Relaxed structures from a DFT study of the etch step (*O)SiF3 + HF(g) + H2O(g) → *OH + H2O(g) + SiF4(g) (HF breaking the last Si-O back bond, with H2O as the proton's relay; once the site has reacted with 2 HF) on amorphous SiO2 with 4.1 OH per nm²

They can include metastable forms and reference structures, such as a clean host or a free molecule. Learned potentials proposed many of the starting structures, and made any amorphous part.

A slab (F4H16O60Si29), relaxed in r2SCAN+rVV10 with the first 34 atoms held:
109
Lattice="12.0481 0 0 -0.1842 12.0409 0 0 0 25" pbc="T T F"
H 6.495 8.504 6
H 1.397 2.37 6.221
H 5.891 4.253 6.189
H 11.44 11.547 6.235
O 0.269 11.591 6.618
O 0.771 2.226 6.933
O 8.161 3.645 7.092
H 10.633 4.226 7.212
Si 6.606 3.958 7.436
Si 6.571 8.685 7.449
Si 0.771 0.764 7.654
O 7.192 10.182 7.744
H 2.94 4.14 7.884
Si 9.444 3.98 8.027
O 5.941 2.668 8.148
O 7.549 7.546 8.092
O 5.076 8.57 8.086
O 2.237 0.405 8.21
O 6.488 5.182 8.481
O 9.145 0.083 8.704
O 11.695 0.874 8.784
O 9.067 5.368 8.81
O 3.884 10.753 8.875
O 9.703 2.679 8.951
Si 7.654 6.183 8.968
Si 7.948 10.878 9.001
Si 3.326 0.06 9.347
Si 10.2 1.178 9.301
Si 4.285 9.267 9.312
O 8.806 9.659 9.647
O 2.968 8.441 9.835
O 6.863 11.426 10.101
O 5.329 9.28 10.562
O 2.308 11.819 10.685
Si 2.957 4.27 9.35
O 2.97 5.868 9.495
Si 5.35 2.517 9.649
O 4.479 1.152 9.658
O 4.331 3.713 9.996
O 1.735 3.571 10.181
O 7.337 6.466 10.525
Si 2.864 7.022 10.59
O 6.582 2.65 10.69
O 10.273 1.051 10.905
Si 9.258 9.517 11.198
O 1.447 6.799 11.349
O 10.797 9.909 11.403
O 4.167 7.036 11.569
Si 1.289 3.247 11.72
Si 7.137 11.536 11.706
O 11.724 3.093 11.752
O 9.011 8.03 11.753
O 9.043 3.157 11.892
Si 7.686 7.123 11.947
Si 4.987 8.408 11.919
Si 10.386 2.223 12.028
Si 7.537 2.531 11.995
O 7.809 0.95 12.146
O 8.329 10.511 12.077
Si 2.054 0.262 12.158
O 2.026 1.89 12.245
O 0.367 11.762 12.329
O 6.436 8.007 12.509
O 1.697 4.527 12.659
Si 11.6 10.428 12.703
O 5.924 11.218 12.732
Si 1.212 6.077 12.784
O 4.017 9.232 12.903
O 8.015 6.029 13.075
O 0.511 9.21 13.148
O 6.762 3.057 13.313
O 2.8 11.59 13.278
O 11.731 6.107 13.352
O 10.458 1.548 13.484
O 2.017 7.051 13.825
H 7.239 3.628 13.947
O 10.578 10.923 13.87
Si 3.434 10.276 13.998
H 6.535 1.474 14.405
Si 1.259 8.413 14.354
H 8.05 10.276 14.409
Si 6.072 11.255 14.379
Si 10.768 0.376 14.548
Si 8.246 6.184 14.673
O 6.65 0.669 14.937
Si 11.301 6.492 14.89
O 2.355 9.461 14.915
O 7.199 10.155 14.855
O 4.647 10.75 14.95
O 9.72 6.832 14.951
H 7.012 8.038 15.124
O 8.109 4.643 15.159
O 0.123 0.741 15.256
O 0.095 7.829 15.335
O 7.17 7.128 15.41
O 9.526 0.334 15.594
O 11.506 5.26 15.913
H 0.349 0.115 15.96
H 8.283 4.324 16.047
H 0.332 4.962 16.167
H 9.454 8.443 16.183
H 8.592 9.675 16.538
O 9.434 9.242 16.729
H 10.739 10.018 16.714
F 11.578 10.512 16.724
F 8.222 2.302 16.761
Si 8.902 0.892 16.943
F 7.676 11.911 17.509
F 10.01 1.093 18.032

A slab (F4H16O60Si29), relaxed in r2SCAN+rVV10 with the first 34 atoms held:
109
Lattice="12.0481 0 0 -0.1842 12.0409 0 0 0 25" pbc="T T F"
H 6.495 8.504 6
H 1.397 2.37 6.221
H 5.891 4.253 6.189
H 11.44 11.547 6.235
O 0.269 11.591 6.618
O 0.771 2.226 6.933
O 8.161 3.645 7.092
H 10.633 4.226 7.212
Si 6.606 3.958 7.436
Si 6.571 8.685 7.449
Si 0.771 0.764 7.654
O 7.192 10.182 7.744
H 2.94 4.14 7.884
Si 9.444 3.98 8.027
O 5.941 2.668 8.148
O 7.549 7.546 8.092
O 5.076 8.57 8.086
O 2.237 0.405 8.21
O 6.488 5.182 8.481
O 9.145 0.083 8.704
O 11.695 0.874 8.784
O 9.067 5.368 8.81
O 3.884 10.753 8.875
O 9.703 2.679 8.951
Si 7.654 6.183 8.968
Si 7.948 10.878 9.001
Si 3.326 0.06 9.347
Si 10.2 1.178 9.301
Si 4.285 9.267 9.312
O 8.806 9.659 9.647
O 2.968 8.441 9.835
O 6.863 11.426 10.101
O 5.329 9.28 10.562
O 2.308 11.819 10.685
Si 2.944 4.266 9.351
O 2.967 5.865 9.494
Si 5.346 2.519 9.65
O 4.482 1.15 9.658
O 4.315 3.705 9.997
O 1.715 3.576 10.188
O 7.344 6.469 10.525
Si 2.872 7.021 10.587
O 6.575 2.672 10.691
O 10.269 1.044 10.904
Si 9.263 9.523 11.199
O 1.458 6.799 11.351
O 10.804 9.912 11.408
O 4.173 7.036 11.567
Si 1.283 3.238 11.728
Si 7.139 11.536 11.705
O 11.722 3.06 11.798
O 9.013 8.038 11.755
O 9.042 3.151 11.898
Si 7.688 7.127 11.95
Si 4.991 8.41 11.92
Si 10.369 2.2 12.043
Si 7.527 2.541 11.998
O 7.785 0.959 12.136
O 8.353 10.534 12.076
Si 2.062 0.265 12.159
O 2.044 1.892 12.245
O 0.37 11.773 12.326
O 6.44 8.017 12.502
O 1.691 4.52 12.666
Si 11.627 10.423 12.695
O 5.936 11.194 12.732
Si 1.218 6.072 12.779
O 4.012 9.23 12.901
O 8.012 6.037 13.08
O 0.564 9.208 13.099
O 6.761 3.065 13.32
O 11.736 6.13 13.335
O 2.805 11.592 13.279
O 10.39 1.49 13.488
O 2.024 7.032 13.836
H 7.238 3.643 13.949
O 10.65 10.885 13.917
Si 3.448 10.282 13.998
Si 1.289 8.415 14.319
H 6.574 1.433 14.422
Si 6.104 11.215 14.379
H 8.068 10.217 14.453
Si 10.804 0.361 14.562
Si 8.244 6.209 14.681
O 6.739 0.619 14.926
Si 11.285 6.512 14.864
O 9.721 6.855 14.926
O 2.362 9.463 14.912
O 7.198 10.094 14.855
O 4.662 10.752 14.946
O 0.16 0.796 15.204
O 8.121 4.661 15.155
O 0.084 7.878 15.298
H 7.103 8.082 15.264
O 7.151 7.126 15.416
O 9.621 0.235 15.679
O 11.534 5.307 15.907
H 0.428 0.339 16.028
H 0.352 4.919 16.039
H 8.256 4.358 16.055
H 11.125 8.978 16.418
F 8.289 2.313 16.628
H 9.916 9.927 16.578
Si 8.922 0.907 16.946
O 10.712 9.619 17.023
H 11.721 10.697 17.294
F 0.355 11.393 17.38
F 7.657 11.986 17.532
F 9.986 1.164 18.067

A slab (F4H16O60Si29), relaxed in r2SCAN+rVV10 with the first 34 atoms held:
109
Lattice="12.0481 0 0 -0.1842 12.0409 0 0 0 25" pbc="T T F"
H 6.495 8.504 6
H 1.397 2.37 6.221
H 5.891 4.253 6.189
H 11.44 11.547 6.235
O 0.269 11.591 6.618
O 0.771 2.226 6.933
O 8.161 3.645 7.092
H 10.633 4.226 7.212
Si 6.606 3.958 7.436
Si 6.571 8.685 7.449
Si 0.771 0.764 7.654
O 7.192 10.182 7.744
H 2.94 4.14 7.884
Si 9.444 3.98 8.027
O 5.941 2.668 8.148
O 7.549 7.546 8.092
O 5.076 8.57 8.086
O 2.237 0.405 8.21
O 6.488 5.182 8.481
O 9.145 0.083 8.704
O 11.695 0.874 8.784
O 9.067 5.368 8.81
O 3.884 10.753 8.875
O 9.703 2.679 8.951
Si 7.654 6.183 8.968
Si 7.948 10.878 9.001
Si 3.326 0.06 9.347
Si 10.2 1.178 9.301
Si 4.285 9.267 9.312
O 8.806 9.659 9.647
O 2.968 8.441 9.835
O 6.863 11.426 10.101
O 5.329 9.28 10.562
O 2.308 11.819 10.685
Si 2.953 4.269 9.348
O 2.975 5.867 9.491
Si 5.348 2.518 9.649
O 4.48 1.151 9.658
O 4.322 3.708 9.997
O 1.724 3.576 10.179
O 7.342 6.463 10.528
Si 2.87 7.021 10.585
O 6.577 2.665 10.691
O 10.268 1.05 10.905
Si 9.268 9.52 11.195
O 1.45 6.794 11.338
O 10.814 9.893 11.393
O 4.168 7.037 11.569
Si 1.282 3.245 11.715
Si 7.145 11.525 11.713
O 11.718 3.088 11.764
O 9.012 8.034 11.751
O 9.038 3.154 11.898
Si 7.684 7.133 11.948
Si 4.984 8.413 11.92
Si 10.377 2.217 12.03
Si 7.527 2.533 11.998
O 7.782 0.953 12.148
O 8.366 10.536 12.063
Si 2.046 0.264 12.152
O 2.022 1.891 12.241
O 0.358 11.765 12.314
O 6.432 8.012 12.507
O 1.696 4.522 12.659
Si 11.614 10.417 12.69
Si 1.218 6.074 12.771
O 5.954 11.174 12.756
O 4.006 9.236 12.897
O 8.012 6.053 13.093
O 0.536 9.204 13.129
O 6.761 3.061 13.321
O 11.732 6.106 13.33
O 2.779 11.591 13.278
O 10.441 1.53 13.483
O 2.02 7.039 13.82
H 7.23 3.649 13.942
O 10.616 10.898 13.88
Si 3.425 10.281 13.992
Si 1.27 8.407 14.343
H 6.584 1.432 14.416
Si 6.086 11.219 14.405
Si 10.761 0.354 14.539
Si 8.242 6.23 14.687
Si 11.308 6.483 14.867
O 2.356 9.455 14.914
O 4.624 10.774 14.941
O 6.701 0.631 14.953
O 9.736 6.854 14.959
O 7.124 10.089 14.954
H 8.038 10.341 15.142
O 8.089 4.694 15.188
H 7.088 8.134 15.182
O 0.096 0.746 15.273
O 0.097 7.823 15.318
O 7.201 7.201 15.432
O 9.515 0.285 15.586
H 0.292 4.77 15.936
O 11.508 5.243 15.883
H 9.63 8.495 15.939
H 0.352 0.103 15.951
H 8.286 4.379 16.072
O 9.549 9.34 16.415
F 8.275 2.307 16.745
H 10.941 10 16.658
F 11.769 10.481 16.776
Si 8.914 0.88 16.931
H 9.015 9.151 17.193
F 7.674 11.936 17.536
F 10.042 1.059 18.008

A slab (H14O59Si28), relaxed in r2SCAN+rVV10 with the first 34 atoms held:
101
Lattice="12.0481 0 0 -0.1842 12.0409 0 0 0 25" pbc="T T F"
H 6.495 8.504 6
H 1.397 2.37 6.221
H 5.891 4.253 6.189
H 11.44 11.547 6.235
O 0.269 11.591 6.618
O 0.771 2.226 6.933
O 8.161 3.645 7.092
H 10.633 4.226 7.212
Si 6.606 3.958 7.436
Si 6.571 8.685 7.449
Si 0.771 0.764 7.654
O 7.192 10.182 7.744
H 2.94 4.14 7.884
Si 9.444 3.98 8.027
O 5.941 2.668 8.148
O 7.549 7.546 8.092
O 5.076 8.57 8.086
O 2.237 0.405 8.21
O 6.488 5.182 8.481
O 9.145 0.083 8.704
O 11.695 0.874 8.784
O 9.067 5.368 8.81
O 3.884 10.753 8.875
O 9.703 2.679 8.951
Si 7.654 6.183 8.968
Si 7.948 10.878 9.001
Si 3.326 0.06 9.347
Si 10.2 1.178 9.301
Si 4.285 9.267 9.312
O 8.806 9.659 9.647
O 2.968 8.441 9.835
O 6.863 11.426 10.101
O 5.329 9.28 10.562
O 2.308 11.819 10.685
Si 2.941 4.27 9.352
O 2.976 5.867 9.496
Si 5.344 2.519 9.648
O 4.484 1.148 9.66
O 4.309 3.7 9.999
O 1.706 3.588 10.191
O 7.348 6.467 10.528
Si 2.871 7.023 10.591
O 6.578 2.68 10.685
O 10.259 1.04 10.904
Si 9.284 9.525 11.193
O 1.456 6.791 11.349
O 10.835 9.891 11.372
O 4.17 7.042 11.574
Si 1.276 3.247 11.731
Si 7.155 11.523 11.709
O 11.717 3.049 11.81
O 9.016 8.042 11.752
O 9.041 3.14 11.915
Si 7.692 7.135 11.95
Si 4.992 8.415 11.922
Si 7.523 2.542 11.994
Si 2.052 0.276 12.149
Si 10.368 2.182 12.054
O 8.398 10.562 12.056
O 7.753 0.96 12.151
O 2.044 1.902 12.242
O 0.362 11.788 12.316
O 6.442 8.024 12.5
O 1.681 4.524 12.676
Si 11.653 10.408 12.663
Si 1.216 6.081 12.787
O 5.974 11.15 12.758
O 4.018 9.245 12.902
O 0.631 9.219 13.046
O 8.004 6.046 13.09
O 6.75 3.069 13.318
O 11.737 6.145 13.348
O 2.794 11.611 13.275
O 10.393 1.457 13.491
O 2.04 7.041 13.83
H 7.195 3.692 13.92
O 10.672 10.819 13.885
Si 3.439 10.299 13.985
Si 1.296 8.428 14.304
H 6.536 1.457 14.375
Si 6.102 11.223 14.402
Si 10.625 0.257 14.553
Si 8.231 6.276 14.686
O 6.728 0.665 14.909
Si 11.29 6.57 14.875
O 9.719 6.873 14.929
O 2.365 9.482 14.911
O 4.637 10.801 14.939
O 7.177 10.16 14.998
O 8.044 4.746 15.234
H 8.051 10.544 15.196
O 0.092 7.924 15.273
H 7.173 8.2 15.258
H 8.514 0.582 15.357
O 11.944 0.692 15.394
O 7.157 7.238 15.391
O 9.324 0.063 15.503
O 11.552 5.371 15.931
H 0.372 4.971 16
H 0.187 0.118 16.104
H 8.071 4.584 16.178

A slab (H14O59Si28), relaxed in r2SCAN+rVV10 with the first 34 atoms held:
101
Lattice="12.0481 0 0 -0.1842 12.0409 0 0 0 25" pbc="T T F"
H 6.495 8.504 6
H 1.397 2.37 6.221
H 5.891 4.253 6.189
H 11.44 11.547 6.236
O 0.269 11.59 6.618
O 0.771 2.226 6.933
O 8.161 3.645 7.092
H 10.634 4.226 7.212
Si 6.606 3.958 7.436
Si 6.571 8.685 7.449
Si 0.771 0.764 7.654
O 7.192 10.182 7.744
H 2.94 4.14 7.884
Si 9.444 3.98 8.027
O 5.941 2.668 8.148
O 7.549 7.546 8.092
O 5.076 8.57 8.086
O 2.237 0.405 8.21
O 6.488 5.182 8.481
O 9.145 0.083 8.704
O 11.695 0.874 8.784
O 9.067 5.368 8.81
O 3.884 10.753 8.875
O 9.703 2.679 8.951
Si 7.654 6.183 8.968
Si 7.948 10.878 9
Si 3.326 0.06 9.346
Si 10.2 1.178 9.301
Si 4.285 9.267 9.312
O 8.806 9.659 9.647
O 2.968 8.441 9.835
O 6.863 11.426 10.101
O 5.329 9.28 10.562
O 2.308 11.819 10.685
Si 2.94 4.27 9.353
O 2.974 5.867 9.497
Si 5.344 2.52 9.648
O 4.484 1.148 9.661
O 4.309 3.701 9.999
O 1.707 3.587 10.191
O 7.348 6.468 10.527
Si 2.87 7.023 10.592
O 6.578 2.68 10.686
O 10.26 1.04 10.904
Si 9.284 9.525 11.192
O 1.457 6.794 11.353
O 10.836 9.891 11.372
O 4.171 7.042 11.574
Si 1.277 3.247 11.732
Si 7.156 11.522 11.709
O 11.718 3.05 11.811
O 9.016 8.042 11.752
O 9.042 3.139 11.916
Si 7.692 7.135 11.949
Si 4.992 8.415 11.921
Si 7.523 2.542 11.994
Si 2.054 0.276 12.149
Si 10.369 2.183 12.054
O 8.399 10.562 12.056
O 7.754 0.959 12.151
O 2.045 1.902 12.243
O 0.364 11.787 12.319
O 6.442 8.024 12.501
O 1.683 4.525 12.675
Si 11.653 10.408 12.664
Si 1.218 6.081 12.79
O 5.975 11.149 12.758
O 4.018 9.244 12.901
O 0.629 9.219 13.05
O 8.004 6.045 13.088
O 6.751 3.069 13.318
O 2.798 11.612 13.274
O 11.74 6.146 13.353
O 10.394 1.456 13.491
O 2.043 7.043 13.832
H 7.202 3.685 13.924
O 10.67 10.82 13.885
Si 3.442 10.299 13.985
Si 1.299 8.429 14.305
H 6.533 1.455 14.375
Si 6.105 11.222 14.402
Si 10.624 0.258 14.554
Si 8.236 6.266 14.684
O 6.728 0.665 14.909
Si 11.295 6.572 14.88
O 9.723 6.864 14.928
O 2.367 9.484 14.911
O 4.639 10.799 14.939
O 7.18 10.16 14.998
O 8.058 4.733 15.224
H 8.053 10.545 15.196
O 0.097 7.925 15.278
H 7.173 8.184 15.261
H 8.514 0.583 15.359
O 11.943 0.691 15.397
O 7.161 7.222 15.395
O 9.324 0.064 15.505
O 11.56 5.377 15.941
H 0.155 0.143 16.138
H 0.407 5.076 16.108
H 8.146 4.554 16.162

A slab (H14O59Si28), relaxed in r2SCAN+rVV10 with the first 34 atoms held:
101
Lattice="12.0481 0 0 -0.1842 12.0409 0 0 0 25" pbc="T T F"
H 6.495 8.504 6
H 1.397 2.37 6.221
H 5.891 4.253 6.189
H 11.44 11.547 6.235
O 0.269 11.591 6.618
O 0.771 2.226 6.933
O 8.161 3.645 7.092
H 10.633 4.226 7.212
Si 6.606 3.958 7.436
Si 6.571 8.685 7.449
Si 0.771 0.764 7.654
O 7.192 10.182 7.744
H 2.94 4.14 7.884
Si 9.444 3.98 8.027
O 5.941 2.668 8.148
O 7.549 7.546 8.092
O 5.076 8.57 8.086
O 2.237 0.405 8.21
O 6.488 5.182 8.481
O 9.145 0.083 8.704
O 11.695 0.874 8.784
O 9.067 5.368 8.81
O 3.884 10.753 8.875
O 9.703 2.679 8.951
Si 7.654 6.183 8.968
Si 7.948 10.878 9.001
Si 3.326 0.06 9.347
Si 10.2 1.178 9.301
Si 4.285 9.267 9.312
O 8.806 9.659 9.647
O 2.968 8.441 9.835
O 6.863 11.426 10.101
O 5.329 9.28 10.562
O 2.308 11.819 10.685
Si 2.941 4.27 9.352
O 2.976 5.867 9.497
Si 5.344 2.52 9.648
O 4.484 1.148 9.66
O 4.309 3.7 9.999
O 1.707 3.588 10.191
O 7.347 6.467 10.527
Si 2.871 7.023 10.591
O 6.578 2.68 10.686
O 10.26 1.04 10.904
Si 9.284 9.524 11.192
O 1.457 6.792 11.351
O 10.836 9.89 11.372
O 4.171 7.042 11.575
Si 1.276 3.248 11.731
Si 7.156 11.522 11.709
O 11.717 3.05 11.81
O 9.016 8.041 11.752
O 9.042 3.14 11.916
Si 7.692 7.135 11.949
Si 4.992 8.415 11.922
Si 7.523 2.542 11.994
Si 2.052 0.276 12.149
Si 10.369 2.183 12.054
O 8.398 10.561 12.056
O 7.755 0.959 12.151
O 2.043 1.901 12.242
O 0.362 11.786 12.316
O 6.443 8.024 12.5
O 1.682 4.524 12.675
Si 11.653 10.407 12.663
Si 1.217 6.081 12.789
O 5.974 11.151 12.758
O 4.018 9.245 12.902
O 0.631 9.218 13.047
O 8.003 6.045 13.089
O 6.75 3.068 13.319
O 2.795 11.612 13.275
O 11.74 6.146 13.351
O 10.394 1.456 13.491
O 2.042 7.042 13.832
H 7.199 3.686 13.924
O 10.671 10.817 13.884
Si 3.441 10.3 13.985
Si 1.298 8.429 14.304
H 6.535 1.459 14.373
Si 6.103 11.225 14.402
Si 10.626 0.255 14.552
Si 8.234 6.269 14.684
O 6.727 0.668 14.908
Si 11.294 6.571 14.878
O 9.722 6.866 14.928
O 2.366 9.484 14.911
O 4.638 10.802 14.939
O 7.179 10.164 14.999
O 8.052 4.738 15.227
H 8.051 10.549 15.198
O 0.095 7.925 15.275
H 7.174 8.191 15.26
H 8.517 0.585 15.357
O 11.946 0.689 15.393
O 7.16 7.229 15.393
O 9.325 0.063 15.502
O 11.558 5.376 15.938
H 0.195 0.112 16.097
H 0.399 5.044 16.075
H 8.127 4.562 16.167
